Relaxed crystal structures

LiSn2O3(OH)3 (P1), relaxed in r2SCAN+rVV10:
{"group": "P1", "cell": {"a": 5.482, "b": 5.478, "c": 4.963, "alpha": 99.75, "beta": 101.91, "gamma": 120.03}, "sites": [["Li", "1a", 0, 0, 0], ["Sn", "1a", 0.69, 0.3551, 1.0107], ["Sn", "1a", 0.3358, 0.6668, 1.0063], ["O", "1a", 0.4395, 0.4262, 0.2436], ["O", "1a", 0.7371, 0.0832, 0.2384], ["O", "1a", 0.1001, 0.7382, 0.2415], ["O", "1a", 0.5783, 0.5867, 0.7906], ["O", "1a", 0.9275, 0.2783, 0.782], ["O", "1a", 0.2838, 0.9412, 0.7849], ["H", "1a", 0.4996, 0.4925, 0.4669], ["H", "1a", 0.814, 0.1618, 0.4648], ["H", "1a", 0.2117, 0.8628, 0.5587]]}

MgSnO2(OH)2 (C2/m), relaxed in r2SCAN:
{"group": "C2/m", "cell": {"a": 9.476, "b": 3.131, "c": 5.482, "beta": 99.04}, "sites": [["Sn", "2a", 0, 0, 0], ["Mg", "2d", 0, 0.5, 0.5], ["O", "4i", 0.1111, 0, 0.696], ["O", "4i", 0.6084, 0, 0.1927], ["H", "4i", 0.2177, 0, 0.738]]}
